Relaxed structures: Cm B4C(010) on I-42d CuPN2(101)

2 cells of B4C(010) on 4 of CuPN2(101), with [100] along [010]; the film is strained by +3.9% and −1.8% in the plane and −0.6% along its normal. The learned potential PET-MAD placed the film on the substrate, for up to three pairs of terminations. DFT then relaxed up to 6 Å on each side of the interface, with the rest of the substrate held and the rest of the film rigid, and the same atoms of each slab alone.

The strained slab of Cm B4C(010) alone (144 B and 36 C atoms), relaxed in r2SCAN+rVV10:
180
Lattice="-8.9001 0 0 -4.4501 -8.8651 0 0 0 30.24" pbc="T T F"
B -12.266 -8.379 6.927
B -9.953 -5.556 6.906
B -10.041 -3.946 6.928
B -7.728 -1.123 6.905
B -11.337 -4.871 7.4
B -8.669 -4.644 7.403
B -9.112 -0.439 7.4
B -6.444 -0.212 7.402
B -6.61 -6.983 7.85
B -4.385 -2.55 7.85
C -11.452 -7.748 8.249
B -4.379 -7.746 8.188
C -7.929 -7.38 8.219
C -5.29 -6.541 8.194
B -10.792 -6.315 8.235
B -8.949 -6.231 8.162
C -9.228 -3.316 8.25
B -2.154 -3.314 8.189
C -5.705 -2.947 8.219
C -3.065 -2.108 8.194
B -8.566 -1.882 8.234
B -6.724 -1.798 8.162
B -2.576 -4.84 9.136
B -8.454 -4.703 9.117
B -0.35 -0.408 9.136
B -6.228 -0.27 9.116
B -7.812 -8.32 9.462
B -5.448 -5.659 9.481
B -5.587 -3.888 9.462
B -3.223 -1.226 9.481
B -12.275 -8.308 9.631
B -9.887 -5.669 9.62
B -10.051 -3.875 9.632
B -7.662 -1.237 9.62
B -6.989 -4.839 10.053
B -4.051 -4.696 10.06
B -4.765 -0.406 10.053
B -1.826 -0.264 10.06
B -8.693 -7.829 10.943
B -6.333 -6.292 10.943
B -4.545 -6.154 10.944
B -6.468 -3.396 10.942
B -4.108 -1.859 10.943
B -2.32 -1.722 10.944
C -6.965 -7.781 10.951
C -12.398 -7.404 10.96
B -11.033 -6.935 10.978
C -9.657 -6.546 10.956
C -4.739 -3.349 10.951
C -10.172 -2.971 10.96
B -8.808 -2.502 10.978
C -7.432 -2.113 10.956
B -7.005 -4.833 11.865
B -4.028 -4.699 11.856
B -4.779 -0.401 11.865
B -1.803 -0.267 11.856
B -12.262 -8.317 12.296
B -9.873 -5.672 12.308
B -10.037 -3.885 12.296
B -7.648 -1.239 12.308
B -7.811 -8.319 12.385
B -5.426 -5.67 12.378
B -5.586 -3.886 12.385
B -3.201 -1.237 12.378
B -2.554 -4.832 12.82
B -8.478 -4.699 12.829
B -0.329 -0.4 12.82
B -6.253 -0.267 12.829
C -11.443 -7.758 13.731
B -4.266 -7.825 13.732
C -7.926 -7.423 13.73
B -6.579 -6.931 13.73
C -5.209 -6.533 13.732
B -10.767 -6.294 13.732
B -8.969 -6.163 13.732
B -2.041 -3.392 13.732
C -9.218 -3.325 13.731
C -5.701 -2.99 13.73
B -4.354 -2.499 13.73
C -2.984 -2.1 13.732
B -8.541 -1.862 13.732
B -6.744 -1.73 13.732
B -2.554 -4.833 14.644
B -8.478 -4.699 14.635
B -0.33 -0.401 14.644
B -6.253 -0.267 14.635
B -7.812 -8.317 15.075
B -5.423 -5.672 15.087
B -5.587 -3.885 15.075
B -3.198 -1.239 15.087
B -12.261 -8.319 15.164
B -9.876 -5.67 15.157
B -10.036 -3.886 15.164
B -7.651 -1.237 15.157
B -7.004 -4.832 15.599
B -4.028 -4.699 15.609
B -4.779 -0.4 15.599
B -1.803 -0.267 15.609
B -8.716 -7.825 16.511
C -6.993 -7.758 16.51
C -12.377 -7.423 16.509
B -11.029 -6.931 16.509
C -9.659 -6.533 16.511
B -6.316 -6.294 16.511
B -4.519 -6.163 16.511
B -6.491 -3.392 16.511
C -4.768 -3.325 16.51
C -10.152 -2.99 16.509
B -8.804 -2.499 16.509
C -7.434 -2.1 16.511
B -4.091 -1.862 16.511
B -2.294 -1.73 16.511
B -7.005 -4.833 17.423
B -4.028 -4.699 17.414
B -4.779 -0.401 17.423
B -1.803 -0.267 17.414
B -12.262 -8.317 17.855
B -7.811 -8.319 17.943
B -9.873 -5.672 17.866
B -5.426 -5.67 17.936
B -10.037 -3.885 17.855
B -5.586 -3.886 17.943
B -7.648 -1.239 17.866
B -3.201 -1.237 17.936
B -2.554 -4.832 18.378
B -8.478 -4.699 18.388
B -0.329 -0.4 18.378
B -6.253 -0.267 18.388
B -6.593 -6.949 19.209
B -4.368 -2.517 19.209
C -11.426 -7.771 19.285
B -4.253 -7.823 19.29
C -7.946 -7.415 19.282
C -5.221 -6.54 19.29
B -10.783 -6.29 19.293
B -8.987 -6.157 19.296
B -2.028 -3.39 19.29
C -9.201 -3.339 19.285
C -5.721 -2.982 19.282
C -2.996 -2.108 19.29
B -8.558 -1.858 19.293
B -6.762 -1.724 19.296
B -2.541 -4.829 20.187
B -8.488 -4.703 20.183
B -0.316 -0.396 20.187
B -6.263 -0.271 20.183
B -7.803 -8.308 20.613
B -5.429 -5.672 20.629
B -5.578 -3.875 20.613
B -3.204 -1.24 20.629
B -12.256 -8.32 20.743
B -9.888 -5.654 20.744
B -10.031 -3.888 20.743
B -7.663 -1.221 20.744
B -7.014 -4.822 21.111
B -4.009 -4.727 21.11
B -4.789 -0.389 21.111
B -1.784 -0.294 21.11
C -7.008 -7.743 22.032
C -12.382 -7.361 21.965
C -9.737 -6.593 21.976
B -6.323 -6.328 22.048
C -4.783 -3.311 22.032
C -10.157 -2.928 21.965
C -7.512 -2.161 21.976
B -4.098 -1.895 22.048
B -8.764 -7.764 22.081
B -4.504 -6.223 22.087
B -6.539 -3.331 22.081
B -2.279 -1.791 22.087
B -11.059 -6.992 22.311
B -8.834 -2.559 22.311
B -6.833 -4.878 22.834
B -4.214 -4.639 22.815
B -4.608 -0.445 22.834
B -1.989 -0.206 22.815
B -7.801 -8.374 23.368
B -5.464 -5.567 23.368
B -5.576 -3.941 23.368
B -3.239 -1.135 23.368

The interface (144 B, 36 C, 40 Cu, 80 N and 40 P atoms), relaxed in r2SCAN+rVV10:
340
Lattice="-8.9001 0 0 -4.4501 -8.8651 0 0 0 50.4" pbc="T T F"
Cu -8.887 -1.87 6.769
Cu -4.437 -1.87 6.769
N -7.353 -0.848 6.881
N -2.903 -0.848 6.881
Cu -8.682 -8.42 7.585
Cu -4.232 -8.42 7.585
N -12.228 -6.764 8.19
N -7.778 -6.764 8.19
P -8.932 -5.538 8.193
P -4.482 -5.538 8.193
N -10.044 -2.401 8.218
N -5.594 -2.401 8.218
P -6.693 -1.166 8.288
P -2.243 -1.166 8.288
N -10.343 -8.618 8.826
N -5.893 -8.618 8.826
N -8.145 -4.208 8.878
N -3.695 -4.208 8.878
P -11.11 -7.209 9.267
P -6.66 -7.209 9.267
P -8.895 -2.836 9.292
P -4.445 -2.836 9.292
N -9.988 -6.033 9.533
N -5.538 -6.033 9.533
N -7.771 -1.623 9.536
N -3.321 -1.623 9.536
Cu -11.12 -4.487 10.171
Cu -6.67 -4.487 10.171
Cu -8.893 -0.057 10.223
Cu -4.443 -0.057 10.223
N -11.881 -7.54 10.741
N -7.431 -7.54 10.741
N -9.672 -3.098 10.76
N -5.222 -3.098 10.76
Cu -8.919 -6.185 11.207
Cu -4.469 -6.185 11.207
Cu -6.676 -1.729 11.221
Cu -2.226 -1.729 11.221
N -7.789 -4.592 12.015
N -3.339 -4.592 12.015
N -5.565 -0.159 12.02
N -1.115 -0.159 12.02
P -11.132 -7.818 12.159
P -6.682 -7.818 12.159
P -8.905 -3.388 12.166
P -4.455 -3.388 12.166
N -10.389 -6.431 12.66
N -5.939 -6.431 12.66
N -8.164 -1.998 12.66
N -3.714 -1.998 12.66
P -11.125 -5.044 13.142
P -6.675 -5.044 13.142
P -8.9 -0.611 13.142
P -4.45 -0.611 13.142
N -12.238 -8.278 13.297
N -7.788 -8.278 13.297
N -10.013 -3.845 13.297
N -5.563 -3.845 13.297
Cu -8.9 -6.701 14.104
Cu -4.45 -6.701 14.104
Cu -6.675 -2.269 14.104
Cu -2.225 -2.269 14.104
N -7.411 -5.314 14.585
N -2.961 -5.314 14.585
N -5.186 -0.882 14.585
N -0.736 -0.882 14.585
Cu -11.125 -8.359 15.066
Cu -6.675 -8.359 15.066
Cu -8.9 -3.927 15.066
Cu -4.45 -3.927 15.066
N -10.013 -6.783 15.873
N -5.563 -6.783 15.873
N -7.788 -2.35 15.873
N -3.337 -2.35 15.873
P -11.125 -5.584 16.028
P -6.675 -5.584 16.028
P -8.9 -1.152 16.028
P -4.45 -1.152 16.028
N -12.614 -8.63 16.509
N -8.164 -8.63 16.509
N -10.389 -4.197 16.509
N -5.939 -4.197 16.509
P -8.9 -7.242 16.99
P -4.45 -7.242 16.99
P -6.675 -2.81 16.99
P -2.225 -2.81 16.99
N -7.788 -6.044 17.145
N -3.337 -6.044 17.145
N -5.563 -1.612 17.145
N -1.113 -1.612 17.145
Cu -8.9 -4.468 17.952
Cu -4.45 -4.468 17.952
Cu -6.675 -0.035 17.952
Cu -2.225 -0.035 17.952
N -9.636 -7.513 18.433
N -5.186 -7.513 18.433
N -7.411 -3.08 18.433
N -2.961 -3.08 18.433
Cu -11.125 -6.125 18.915
Cu -6.675 -6.125 18.915
Cu -8.9 -1.693 18.915
Cu -4.45 -1.693 18.915
N -10.013 -4.549 19.721
N -5.563 -4.549 19.721
N -7.788 -0.116 19.721
N -3.338 -0.116 19.721
P -8.9 -7.783 19.877
P -4.45 -7.783 19.877
P -6.675 -3.351 19.877
P -2.225 -3.351 19.877
N -8.164 -6.396 20.358
N -3.714 -6.396 20.358
N -5.939 -1.963 20.358
N -1.489 -1.963 20.358
P -6.683 -0.576 20.846
P -2.223 -0.57 20.845
P -8.912 -5.016 20.866
P -4.456 -5.012 20.86
N -10.017 -8.235 21.001
N -5.561 -8.231 21.009
N -7.792 -3.813 20.999
N -3.333 -3.812 21.006
Cu -8.887 -2.24 21.778
Cu -4.415 -2.228 21.757
Cu -11.168 -6.672 21.874
Cu -6.709 -6.671 21.916
N -9.66 -5.3 22.306
N -5.192 -5.288 22.3
N -7.452 -0.845 22.257
N -2.976 -0.816 22.27
Cu -8.891 -8.267 22.791
Cu -6.692 -3.926 22.77
Cu -2.24 -3.893 22.802
Cu -4.503 -8.265 22.856
N -5.555 -2.322 23.419
N -10.002 -2.268 23.481
N -12.246 -6.78 23.599
N -7.809 -6.766 23.642
P -6.661 -1.112 23.696
P -2.227 -1.066 23.729
P -8.949 -5.581 23.805
P -4.458 -5.581 23.785
N -10.339 -8.617 24.1
N -8.165 -4.156 24.186
N -3.715 -4.172 24.249
N -5.975 -8.578 24.275
P -8.884 -2.707 24.619
P -4.499 -2.731 24.626
P -11.126 -7.341 24.825
N -3.351 -1.578 24.783
N -7.769 -1.526 24.828
P -6.686 -7.197 24.855
N -10.046 -6.061 24.903
N -5.592 -5.972 24.869
Cu -11.032 -4.429 25.492
Cu -6.714 -4.474 25.641
N -5.339 -2.896 25.933
N -9.677 -2.999 26.007
Cu -2.36 -1.917 26.427
Cu -7.342 -0.224 26.479
B -7.166 -7.486 26.741
B -8.863 -3.402 27.138
B -5.439 -3.019 27.309
B -2.874 -0.158 27.399
B -8.723 -8.002 27.453
B -10.429 -8.036 27.63
B -5.868 -4.683 27.584
B -7.548 -4.326 27.571
B -6.357 -6.485 27.837
C -7.936 -6.758 28.242
B -4.04 -1.184 28.199
C -2.539 -1.342 28.349
C -5.07 -5.824 28.35
B -8.748 -5.361 28.387
B -6.474 -0.794 28.388
B -3.894 -6.922 28.458
C -11.169 -6.808 28.456
B -10.473 -5.362 28.522
B -1.607 -2.589 28.537
C -8.872 -2.462 28.499
C -5.317 -1.98 28.459
B -8.213 -0.97 28.457
B -4.423 -8.402 29.338
B -8.047 -3.926 29.331
B -10.415 -8.249 29.387
B -2.156 -3.982 29.393
B -7.472 -7.513 29.694
B -5.103 -4.84 29.725
B -5.188 -2.98 29.747
B -2.855 -0.414 29.754
B -11.946 -7.466 29.914
B -9.468 -4.805 29.886
B -9.606 -3.065 29.915
B -7.339 -0.348 29.862
B -5.901 -8.282 30.249
B -8.902 -8.449 30.284
B -6.613 -3.988 30.282
B -3.662 -3.871 30.264
C -6.621 -6.936 31.142
B -8.346 -6.993 31.161
C -12.049 -6.548 31.221
B -10.685 -6.081 31.184
C -9.299 -5.724 31.192
B -5.977 -5.448 31.161
B -4.189 -5.32 31.175
B -6.118 -2.549 31.185
C -4.383 -2.516 31.184
C -9.779 -2.125 31.215
B -8.432 -1.604 31.188
C -7.054 -1.262 31.182
B -3.747 -1.039 31.191
B -1.945 -0.902 31.171
B -8.873 -8.43 32.093
B -5.896 -8.296 32.084
B -6.648 -3.997 32.093
B -3.671 -3.863 32.084
B -11.905 -7.481 32.524
B -9.516 -4.835 32.536
B -9.68 -3.049 32.524
B -7.291 -0.403 32.536
B -7.454 -7.483 32.613
B -5.069 -4.834 32.606
B -5.229 -3.05 32.613
B -2.844 -0.401 32.606
B -4.422 -8.429 33.048
B -2.197 -3.996 33.048
B -10.346 -8.296 33.058
B -8.121 -3.863 33.058
B -3.909 -6.988 33.96
C -11.086 -6.922 33.959
C -7.569 -6.587 33.958
B -6.222 -6.095 33.958
C -4.852 -5.697 33.96
B -10.409 -5.458 33.96
B -8.612 -5.327 33.96
B -1.684 -2.556 33.96
C -8.861 -2.489 33.959
C -5.344 -2.154 33.958
B -3.997 -1.662 33.958
C -2.627 -1.264 33.96
B -8.184 -1.026 33.96
B -6.387 -0.894 33.96
B -4.423 -8.43 34.872
B -10.346 -8.296 34.863
B -2.197 -3.997 34.872
B -8.121 -3.863 34.863
B -7.455 -7.481 35.304
B -5.066 -4.835 35.315
B -5.23 -3.049 35.304
B -2.841 -0.403 35.315
B -11.904 -7.483 35.392
B -9.519 -4.834 35.385
B -9.679 -3.05 35.392
B -7.294 -0.401 35.385
B -8.872 -8.429 35.827
B -5.896 -8.296 35.837
B -6.647 -3.996 35.827
B -3.671 -3.863 35.837
B -8.359 -6.988 36.739
C -6.636 -6.922 36.739
C -12.02 -6.587 36.737
B -10.672 -6.095 36.737
C -9.302 -5.697 36.739
B -5.959 -5.458 36.739
B -4.162 -5.327 36.739
B -6.134 -2.556 36.739
C -4.411 -2.489 36.739
C -9.795 -2.154 36.737
B -8.447 -1.662 36.737
C -7.077 -1.264 36.739
B -3.734 -1.026 36.739
B -1.937 -0.894 36.739
B -5.896 -8.296 37.642
B -3.671 -3.863 37.642
B -8.873 -8.43 37.651
B -6.648 -3.997 37.651
B -11.905 -7.481 38.083
B -9.516 -4.835 38.094
B -9.68 -3.049 38.083
B -7.291 -0.403 38.094
B -7.454 -7.483 38.172
B -5.069 -4.834 38.164
B -5.229 -3.05 38.172
B -2.844 -0.401 38.164
B -4.422 -8.429 38.607
B -10.346 -8.296 38.616
B -2.197 -3.996 38.607
B -8.121 -3.863 38.616
B -3.896 -6.981 39.509
C -11.075 -6.934 39.53
C -7.596 -6.56 39.486
B -6.236 -6.11 39.5
C -4.858 -5.713 39.489
B -10.419 -5.463 39.536
B -8.625 -5.325 39.522
C -8.85 -2.502 39.53
B -1.67 -2.548 39.509
C -5.37 -2.128 39.486
B -4.011 -1.677 39.5
C -2.633 -1.281 39.489
B -8.194 -1.031 39.536
B -6.4 -0.893 39.522
B -4.417 -8.432 40.406
B -10.335 -8.292 40.448
B -2.192 -4 40.406
B -8.11 -3.86 40.448
B -7.431 -7.474 40.8
B -5.083 -4.783 40.779
B -5.206 -3.042 40.8
B -2.858 -0.351 40.779
B -11.896 -7.47 40.937
B -9.672 -3.038 40.937
B -9.513 -4.86 40.973
B -7.288 -0.428 40.973
B -5.917 -8.283 41.273
B -3.692 -3.851 41.273
B -8.851 -8.399 41.376
B -6.626 -3.966 41.376
B -5.967 -5.402 42.168
B -4.234 -5.253 42.232
B -3.742 -0.97 42.168
B -2.009 -0.82 42.232
B -8.29 -6.967 42.255
C -6.643 -6.898 42.304
C -12.089 -6.518 42.257
B -6.065 -2.535 42.255
C -4.418 -2.465 42.304
C -9.864 -2.086 42.257
C -9.288 -5.733 42.412
C -7.063 -1.3 42.412
B -10.806 -5.813 42.686
B -8.582 -1.38 42.686
B -6.012 -8.193 43.033
B -3.787 -3.761 43.033
B -12.57 -7.627 43.108
B -10.345 -3.195 43.108
B -9.776 -4.754 43.51
B -7.551 -0.321 43.51
B -4.601 -8.783 43.739
B -2.376 -4.35 43.739

The strained slab of Cm B4C(010) alone (144 B and 36 C atoms), relaxed in r2SCAN+rVV10:
180
Lattice="-8.9001 0 0 -4.4501 -8.8651 0 0 0 30.24" pbc="T T F"
B -9.163 -8.829 6.672
B -6.938 -4.396 6.672
B -5.455 -4.758 6.956
B -3.229 -0.326 6.956
B -8.337 -7.609 7.292
B -6.112 -3.177 7.293
B -10.497 -8.127 7.458
B -8.272 -3.694 7.458
B -6.478 -5.855 7.642
B -4.253 -1.423 7.642
C -4.941 -5.736 8.036
C -2.716 -1.303 8.036
B -3.92 -6.957 8.219
C -11.16 -6.848 8.189
C -7.746 -6.536 8.153
B -8.766 -5.205 8.219
B -1.695 -2.525 8.219
C -8.935 -2.415 8.189
C -5.521 -2.103 8.153
B -6.541 -0.772 8.22
B -10.505 -5.361 8.291
B -8.28 -0.929 8.291
B -4.472 -8.377 9.121
B -2.247 -3.945 9.121
B -10.434 -8.271 9.216
B -8.21 -3.839 9.216
B -7.51 -7.462 9.501
B -5.145 -4.841 9.48
B -5.285 -3.029 9.501
B -2.92 -0.409 9.48
B -11.964 -7.446 9.689
B -9.601 -4.751 9.685
B -9.739 -3.014 9.689
B -7.376 -0.318 9.685
B -5.963 -8.273 10.016
B -3.738 -3.84 10.016
B -8.925 -8.419 10.051
B -6.7 -3.987 10.051
B -8.409 -6.972 10.945
C -6.681 -6.925 10.931
B -6.038 -5.443 10.928
B -4.253 -5.299 10.937
B -6.184 -2.539 10.945
C -4.456 -2.493 10.931
B -3.813 -1.01 10.928
B -2.029 -0.866 10.937
C -12.106 -6.518 10.984
B -10.746 -6.045 10.964
C -9.362 -5.697 10.966
C -9.881 -2.085 10.984
B -8.521 -1.613 10.964
C -7.137 -1.264 10.966
B -5.967 -8.275 11.85
B -3.741 -3.842 11.85
B -8.943 -8.409 11.858
B -6.718 -3.976 11.858
B -11.976 -7.46 12.29
B -9.587 -4.815 12.302
B -9.751 -3.028 12.29
B -7.362 -0.382 12.302
B -7.524 -7.462 12.379
B -5.139 -4.813 12.371
B -5.3 -3.03 12.379
B -2.914 -0.38 12.371
B -4.493 -8.408 12.814
B -10.417 -8.275 12.823
B -2.268 -3.975 12.814
B -8.192 -3.842 12.823
B -3.979 -6.968 13.726
C -11.157 -6.901 13.725
C -7.64 -6.566 13.724
B -6.293 -6.074 13.724
C -4.923 -5.676 13.726
B -10.48 -5.437 13.726
B -8.683 -5.306 13.726
C -8.932 -2.468 13.725
B -1.754 -2.535 13.726
C -5.415 -2.133 13.724
B -4.068 -1.642 13.724
C -2.698 -1.243 13.726
B -8.255 -1.005 13.726
B -6.458 -0.873 13.726
B -4.493 -8.409 14.638
B -10.417 -8.275 14.629
B -2.268 -3.976 14.638
B -8.192 -3.842 14.629
B -7.526 -7.46 15.069
B -5.137 -4.815 15.081
B -5.301 -3.028 15.069
B -2.912 -0.382 15.081
B -11.975 -7.462 15.158
B -9.589 -4.813 15.151
B -9.75 -3.03 15.158
B -7.364 -0.38 15.151
B -8.943 -8.408 15.593
B -5.967 -8.275 15.602
B -6.718 -3.975 15.593
B -3.742 -3.842 15.602
B -8.43 -6.968 16.505
C -6.707 -6.901 16.504
C -12.09 -6.566 16.503
B -10.743 -6.074 16.503
C -9.373 -5.676 16.505
B -6.03 -5.437 16.505
B -4.233 -5.306 16.505
B -6.205 -2.535 16.505
C -4.482 -2.468 16.504
C -9.865 -2.133 16.503
B -8.518 -1.642 16.503
C -7.148 -1.243 16.505
B -3.805 -1.005 16.505
B -2.008 -0.873 16.505
B -8.943 -8.409 17.417
B -5.967 -8.275 17.408
B -6.718 -3.976 17.417
B -3.741 -3.842 17.408
B -11.976 -7.46 17.849
B -9.751 -3.028 17.849
B -7.524 -7.462 17.937
B -9.587 -4.815 17.86
B -5.139 -4.813 17.93
B -5.3 -3.03 17.937
B -7.362 -0.382 17.86
B -2.914 -0.38 17.93
B -4.493 -8.408 18.372
B -10.417 -8.275 18.382
B -2.268 -3.975 18.372
B -8.192 -3.842 18.382
B -3.966 -6.96 19.275
C -11.146 -6.914 19.296
C -7.666 -6.539 19.252
B -6.307 -6.089 19.266
C -4.929 -5.692 19.255
B -10.49 -5.442 19.302
B -8.696 -5.304 19.288
C -8.921 -2.481 19.296
B -1.741 -2.527 19.275
C -5.441 -2.107 19.252
B -4.082 -1.656 19.266
C -2.704 -1.26 19.255
B -8.265 -1.01 19.302
B -6.471 -0.872 19.288
B -4.487 -8.411 20.172
B -10.406 -8.271 20.213
B -2.263 -3.979 20.172
B -8.181 -3.839 20.213
B -5.154 -4.762 20.545
B -2.929 -0.33 20.545
B -7.502 -7.453 20.566
B -5.277 -3.021 20.566
B -11.967 -7.449 20.703
B -9.584 -4.839 20.739
B -9.742 -3.017 20.703
B -7.359 -0.407 20.739
B -5.988 -8.262 21.039
B -3.763 -3.83 21.039
B -8.921 -8.378 21.141
B -6.697 -3.946 21.141
B -6.037 -5.381 21.934
B -3.812 -0.949 21.934
B -8.361 -6.946 22.02
C -12.16 -6.497 22.023
B -4.305 -5.232 21.998
B -6.136 -2.514 22.02
C -9.935 -2.065 22.023
B -2.08 -0.799 21.998
C -6.714 -6.877 22.07
C -4.489 -2.445 22.07
C -9.359 -5.712 22.178
C -7.134 -1.28 22.178
B -10.877 -5.792 22.452
B -8.652 -1.359 22.452
B -6.083 -8.172 22.798
B -3.858 -3.74 22.798
B -12.641 -7.606 22.874
B -10.416 -3.174 22.874
B -9.847 -4.733 23.276
B -7.622 -0.301 23.276
B -4.672 -8.762 23.505
B -2.446 -4.329 23.505
